Relaxed crystal structures

Co2PdF6 (P42/mnm), relaxed in r2SCAN+U:
{"group": "P4_2/mnm", "cell": {"a": 4.79, "c": 9.792}, "sites": [["Pd", "2a", 0, 0, 0], ["Co", "4e", 0, 0, 0.3331], ["F", "4f", 0.3168, 0.3168, 0], ["F", "8j", 0.2988, 0.2988, 0.3254]]}

Co2CrF6 (P42/mnm), relaxed in PBE+U:
{"group": "P4_2/mnm", "cell": {"a": 4.942, "c": 9.501}, "sites": [["Cr", "2a", 0, 0, 0], ["Co", "4e", 0, 0, 0.3338], ["F", "4f", 0.318, 0.318, 0], ["F", "8j", 0.3066, 0.3066, 0.3346]]}

CoF3 (C2/c), relaxed in PBE+U:
{"group": "C2/c", "cell": {"a": 9.157, "b": 5.197, "c": 5.44, "beta": 124.61}, "sites": [["Co", "4c", 0.25, 0.25, 0], ["F", "4e", 0, 0.6569, 0.25], ["F", "8f", 0.2034, 0.0295, 0.2487]]}
